Relaxed structures: P-3m1 CaMg2Bi2(10-11) on P3121 Te(10-10)

4 cells of CaMg2Bi2(10-11) on 6 of Te(10-10), with [11-2-3] along [1-210]; the film is strained by +0.0% and −3.0% in the plane and +1.0% along its normal. The learned potential PET-MAD placed the film on the substrate, for up to three pairs of terminations. DFT then relaxed up to 6 Å on each side of the interface, with the rest of the substrate held and the rest of the film rigid, and the same atoms of each slab alone.

The interface (56 Bi, 28 Ca, 56 Mg and 108 Te atoms), relaxed in r2SCAN+rVV10:
248
Lattice="-8.9331 0 0 -4.4666 -17.851 0 0 0 60.48" pbc="T T F"
Te -10.651 -12.013 6.529
Te -6.184 -12.013 6.529
Te -6.184 -6.063 6.529
Te -1.718 -6.063 6.529
Te -6.184 -0.113 6.529
Te -1.718 -0.113 6.529
Te -12.331 -15.95 7.442
Te -7.864 -15.95 7.442
Te -7.864 -9.999 7.442
Te -3.398 -9.999 7.442
Te -7.865 -4.049 7.442
Te -3.398 -4.049 7.442
Te -10.583 -13.975 8.554
Te -6.116 -13.975 8.554
Te -10.583 -8.024 8.554
Te -6.116 -8.024 8.554
Te -6.116 -2.074 8.554
Te -1.65 -2.074 8.554
Te -8.361 -11.915 10.45
Te -3.894 -11.915 10.45
Te -8.361 -5.965 10.45
Te -3.894 -5.965 10.45
Te -8.361 -0.014 10.45
Te -3.894 -0.014 10.45
Te -10.118 -15.868 11.463
Te -5.651 -15.868 11.463
Te -10.118 -9.917 11.463
Te -5.651 -9.917 11.463
Te -5.651 -3.967 11.463
Te -1.185 -3.967 11.463
Te -8.341 -13.884 12.489
Te -3.874 -13.884 12.489
Te -8.341 -7.934 12.489
Te -3.874 -7.934 12.489
Te -8.341 -1.983 12.489
Te -3.874 -1.983 12.489
Te -10.574 -11.901 14.305
Te -6.107 -11.901 14.305
Te -6.107 -5.95 14.305
Te -1.641 -5.95 14.305
Te -6.107 0 14.305
Te -1.641 0 14.305
Te -12.351 -15.868 15.331
Te -7.885 -15.868 15.331
Te -7.885 -9.917 15.331
Te -3.418 -9.917 15.331
Te -7.885 -3.967 15.331
Te -3.418 -3.967 15.331
Te -10.574 -13.884 16.357
Te -6.107 -13.884 16.357
Te -10.574 -7.934 16.357
Te -6.107 -7.934 16.357
Te -6.107 -1.983 16.357
Te -1.641 -1.983 16.357
Te -8.341 -11.901 18.173
Te -3.874 -11.901 18.173
Te -8.341 -5.95 18.173
Te -3.874 -5.95 18.173
Te -8.341 0 18.173
Te -3.874 0 18.173
Te -10.118 -15.868 19.199
Te -5.651 -15.868 19.199
Te -10.118 -9.917 19.199
Te -5.651 -9.917 19.199
Te -5.651 -3.967 19.199
Te -1.185 -3.967 19.199
Te -8.341 -13.884 20.225
Te -3.874 -13.884 20.225
Te -8.341 -7.934 20.225
Te -3.874 -7.934 20.225
Te -8.341 -1.983 20.225
Te -3.874 -1.983 20.225
Te -10.574 -11.901 22.041
Te -6.107 -11.901 22.041
Te -6.107 -5.95 22.041
Te -1.641 -5.95 22.041
Te -6.107 0 22.041
Te -1.641 0 22.041
Te -12.351 -15.868 23.067
Te -7.885 -15.868 23.067
Te -7.885 -9.917 23.067
Te -3.418 -9.917 23.067
Te -7.885 -3.967 23.067
Te -3.418 -3.967 23.067
Te -6.101 -7.941 24.05
Te -6.15 -13.855 24.072
Te -10.665 -13.848 24.119
Te -10.542 -7.973 24.074
Te -1.676 -1.954 24.076
Te -6.222 -1.948 24.093
Te -3.877 -5.973 25.701
Te -4.045 -11.787 25.787
Te -8.878 -17.529 26.307
Te -8.431 -12.022 26.361
Te -8.259 -6.246 26.359
Te -5.958 -10.039 26.976
Te -5.763 -4.21 26.959
Te -10.241 -10.062 27.122
Te -9.924 -4.159 27.058
Te -6.243 -15.448 27.172
Te -4.47 -17.744 27.404
Te -3.813 -2.142 27.536
Te -10.837 -15.913 27.561
Te -3.99 -7.916 27.757
Te -4.433 -13.425 28.142
Te -8.537 -8.22 28.506
Te -8.024 -2.608 28.505
Te -9.208 -13.656 28.895
Mg -7.307 -15.645 29.934
Mg -6.051 -11.383 29.854
Mg -5.054 -6.764 30.108
Mg -3.929 -2.262 30.328
Ca -12.397 -16.847 30.378
Bi -2.951 -4.94 30.842
Bi -4.06 -9.513 30.914
Bi -1.843 -0.397 30.901
Bi -5.195 -14.089 31.196
Ca -11.314 -12.243 31.164
Ca -10.27 -7.743 31.238
Bi -8.53 -10.578 31.31
Ca -9.153 -3.285 31.32
Bi -7.499 -6.111 31.465
Bi -6.405 -1.581 31.603
Bi -9.883 -15.07 31.651
Mg -7.722 -13.197 32.348
Mg -6.545 -8.739 32.32
Mg -5.46 -4.26 32.333
Mg -8.738 -17.628 32.362
Mg -2.564 -5.003 33.731
Mg -1.395 -0.5 33.749
Mg -3.658 -9.48 33.777
Mg -4.691 -13.944 33.971
Bi -12.71 -16.571 34.58
Bi -11.581 -12.072 34.578
Bi -10.519 -7.631 34.565
Bi -9.419 -3.162 34.588
Ca -8.847 -10.425 34.817
Ca -7.753 -5.981 34.826
Ca -6.643 -1.522 34.889
Ca -9.994 -14.907 34.983
Bi -8.362 -17.711 35.246
Bi -7.245 -13.248 35.246
Bi -6.128 -8.785 35.246
Bi -5.012 -4.323 35.246
Mg -6.309 -15.867 36.012
Mg -5.192 -11.404 36.012
Mg -4.075 -6.942 36.012
Mg -2.959 -2.479 36.012
Mg -12.371 -16.646 37.464
Mg -11.255 -12.184 37.464
Mg -10.138 -7.721 37.464
Mg -9.022 -3.258 37.464
Bi -10.316 -14.801 38.226
Bi -9.199 -10.338 38.226
Bi -8.082 -5.875 38.226
Bi -6.966 -1.413 38.226
Ca -8.683 -17.619 38.56
Ca -7.567 -13.157 38.56
Ca -6.45 -8.694 38.56
Ca -5.333 -4.231 38.56
Bi -5.935 -15.977 38.896
Bi -4.818 -11.515 38.896
Bi -3.701 -7.052 38.896
Bi -2.585 -2.589 38.896
Mg -3.882 -14.134 39.661
Mg -2.765 -9.671 39.661
Mg -1.649 -5.208 39.661
Mg -0.532 -0.745 39.661
Mg -9.945 -14.913 41.114
Mg -8.828 -10.45 41.114
Mg -7.712 -5.987 41.114
Mg -6.595 -1.525 41.114
Bi -9.005 -17.53 41.876
Bi -7.889 -13.068 41.876
Bi -6.772 -8.605 41.876
Bi -5.656 -4.142 41.876
Ca -6.256 -15.886 42.21
Ca -5.14 -11.423 42.21
Ca -4.023 -6.961 42.21
Ca -2.906 -2.498 42.21
Bi -12.441 -14.244 42.546
Bi -11.325 -9.781 42.546
Bi -10.208 -5.318 42.546
Bi -9.091 -0.856 42.546
Mg -11.505 -16.863 43.311
Mg -10.388 -12.4 43.311
Mg -9.272 -7.937 43.311
Mg -8.155 -3.474 43.311
Mg -8.635 -17.642 44.764
Mg -7.518 -13.179 44.764
Mg -6.401 -8.716 44.764
Mg -5.285 -4.254 44.764
Bi -6.579 -15.797 45.526
Bi -5.462 -11.334 45.526
Bi -4.346 -6.871 45.526
Bi -3.229 -2.408 45.526
Ca -3.83 -14.152 45.859
Ca -2.713 -9.69 45.859
Ca -1.596 -5.227 45.859
Ca -0.48 -0.764 45.859
Bi -11.131 -16.973 46.196
Bi -10.014 -12.51 46.196
Bi -8.898 -8.047 46.196
Bi -7.781 -3.585 46.196
Mg -9.078 -15.129 46.961
Mg -7.962 -10.666 46.961
Mg -6.845 -6.204 46.961
Mg -5.728 -1.741 46.961
Mg -6.208 -15.908 48.414
Mg -5.091 -11.446 48.414
Mg -3.975 -6.983 48.414
Mg -2.858 -2.52 48.414
Bi -4.152 -14.063 49.176
Bi -3.035 -9.6 49.176
Bi -1.919 -5.138 49.176
Bi -0.802 -0.675 49.176
Ca -11.47 -16.867 49.584
Ca -10.354 -12.404 49.584
Ca -9.237 -7.941 49.584
Ca -8.121 -3.479 49.584
Bi -8.685 -15.232 49.833
Bi -7.569 -10.769 49.833
Bi -6.452 -6.306 49.833
Bi -5.335 -1.843 49.833
Mg -6.609 -13.393 50.674
Mg -5.493 -8.93 50.674
Mg -4.376 -4.467 50.674
Mg -3.259 -0.005 50.674
Mg -3.716 -14.185 52.057
Mg -2.599 -9.722 52.057
Mg -1.483 -5.259 52.057
Mg -0.366 -0.796 52.057
Bi -11.763 -16.789 52.964
Ca -9.053 -15.128 53.034
Bi -10.647 -12.326 52.964
Ca -7.936 -10.665 53.034
Bi -9.53 -7.863 52.964
Ca -6.82 -6.203 53.034
Bi -8.413 -3.4 52.964
Ca -5.703 -1.74 53.034
Bi -6.319 -13.49 53.604
Bi -5.203 -9.027 53.604
Bi -4.086 -4.564 53.604
Bi -2.969 -0.102 53.604
Mg -5.369 -16.11 53.968
Mg -4.252 -11.647 53.968
Mg -3.135 -7.184 53.968
Mg -2.019 -2.722 53.968

The strained slab of P-3m1 CaMg2Bi2(10-11) alone (56 Bi, 28 Ca and 56 Mg atoms), relaxed in r2SCAN+rVV10:
140
Lattice="-8.9331 0 0 -4.4666 -17.851 0 0 0 38.4" pbc="T T F"
Mg -7.141 -15.663 7.456
Mg -6.024 -11.201 7.456
Mg -4.908 -6.738 7.456
Mg -3.791 -2.275 7.455
Bi -5.062 -13.824 7.808
Bi -3.945 -9.362 7.809
Bi -2.828 -4.899 7.808
Bi -1.712 -0.436 7.809
Ca -12.394 -16.638 8.41
Bi -9.693 -14.975 8.422
Ca -11.278 -12.175 8.41
Bi -8.577 -10.512 8.421
Ca -10.161 -7.712 8.41
Bi -7.46 -6.049 8.421
Ca -9.045 -3.25 8.41
Bi -6.344 -1.586 8.421
Mg -8.812 -17.581 9.364
Mg -7.696 -13.117 9.364
Mg -6.579 -8.655 9.364
Mg -5.463 -4.192 9.364
Mg -4.777 -13.918 10.75
Mg -3.66 -9.455 10.751
Mg -2.544 -4.992 10.75
Mg -1.427 -0.53 10.751
Bi -12.754 -16.542 11.579
Bi -11.637 -12.079 11.579
Bi -10.521 -7.617 11.579
Bi -9.404 -3.154 11.579
Ca -9.976 -14.9 11.839
Ca -8.86 -10.437 11.84
Ca -7.743 -5.974 11.84
Ca -6.627 -1.511 11.84
Bi -8.358 -17.706 12.234
Bi -7.241 -13.243 12.234
Bi -6.125 -8.78 12.234
Bi -5.008 -4.318 12.234
Mg -6.305 -15.862 12.999
Mg -5.188 -11.399 12.999
Mg -4.072 -6.937 12.999
Mg -2.955 -2.474 12.999
Mg -12.368 -16.641 14.452
Mg -11.251 -12.179 14.452
Mg -10.134 -7.716 14.452
Mg -9.018 -3.253 14.452
Bi -10.312 -14.796 15.214
Bi -9.195 -10.333 15.214
Bi -8.079 -5.871 15.214
Bi -6.962 -1.408 15.214
Ca -8.68 -17.615 15.548
Ca -7.563 -13.152 15.548
Ca -6.446 -8.689 15.548
Ca -5.33 -4.226 15.548
Bi -5.931 -15.973 15.884
Bi -4.814 -11.51 15.884
Bi -3.698 -7.047 15.884
Bi -2.581 -2.584 15.884
Mg -3.878 -14.129 16.649
Mg -2.761 -9.666 16.649
Mg -1.645 -5.203 16.649
Mg -0.528 -0.74 16.649
Mg -9.941 -14.908 18.102
Mg -8.824 -10.445 18.102
Mg -7.708 -5.982 18.102
Mg -6.591 -1.52 18.102
Bi -9.002 -17.525 18.864
Bi -7.885 -13.063 18.864
Bi -6.769 -8.6 18.864
Bi -5.652 -4.137 18.864
Ca -6.253 -15.881 19.198
Ca -5.136 -11.418 19.198
Ca -4.019 -6.956 19.198
Ca -2.903 -2.493 19.198
Bi -12.438 -14.239 19.534
Bi -11.321 -9.776 19.534
Bi -10.204 -5.313 19.534
Bi -9.087 -0.851 19.534
Mg -11.501 -16.858 20.299
Mg -10.384 -12.395 20.299
Mg -9.268 -7.932 20.299
Mg -8.151 -3.47 20.299
Mg -8.631 -17.637 21.752
Mg -7.514 -13.174 21.752
Mg -6.398 -8.711 21.752
Mg -5.281 -4.249 21.752
Bi -6.575 -15.792 22.514
Bi -5.458 -11.329 22.514
Bi -4.342 -6.866 22.514
Bi -3.225 -2.404 22.514
Ca -3.826 -14.148 22.847
Ca -2.709 -9.685 22.847
Ca -1.593 -5.222 22.847
Ca -0.476 -0.759 22.847
Bi -11.127 -16.968 23.184
Bi -10.011 -12.505 23.184
Bi -8.894 -8.043 23.184
Bi -7.777 -3.58 23.184
Mg -9.074 -15.124 23.949
Mg -7.958 -10.662 23.949
Mg -6.841 -6.199 23.949
Mg -5.725 -1.736 23.949
Mg -6.204 -15.903 25.402
Mg -5.088 -11.441 25.402
Mg -3.971 -6.978 25.402
Mg -2.854 -2.515 25.402
Bi -4.148 -14.058 26.164
Bi -3.032 -9.595 26.164
Bi -1.915 -5.133 26.164
Bi -0.798 -0.67 26.164
Ca -11.467 -16.862 26.572
Ca -10.35 -12.399 26.572
Ca -9.233 -7.936 26.572
Ca -8.117 -3.474 26.572
Bi -8.682 -15.227 26.821
Bi -7.565 -10.764 26.821
Bi -6.448 -6.301 26.821
Bi -5.332 -1.839 26.821
Mg -6.606 -13.388 27.662
Mg -5.489 -8.925 27.662
Mg -4.372 -4.463 27.662
Mg -3.256 0 27.662
Mg -3.712 -14.18 29.045
Mg -2.596 -9.717 29.045
Mg -1.479 -5.254 29.045
Mg -0.362 -0.791 29.045
Bi -11.76 -16.784 29.952
Ca -9.049 -15.123 30.022
Bi -10.643 -12.321 29.952
Ca -7.933 -10.661 30.022
Bi -9.526 -7.858 29.952
Ca -6.816 -6.198 30.022
Bi -8.41 -3.396 29.952
Ca -5.699 -1.735 30.022
Bi -6.316 -13.485 30.592
Bi -5.199 -9.022 30.592
Bi -4.082 -4.56 30.592
Bi -2.966 -0.097 30.592
Mg -5.365 -16.105 30.956
Mg -4.248 -11.642 30.956
Mg -3.132 -7.179 30.956
Mg -2.015 -2.717 30.956
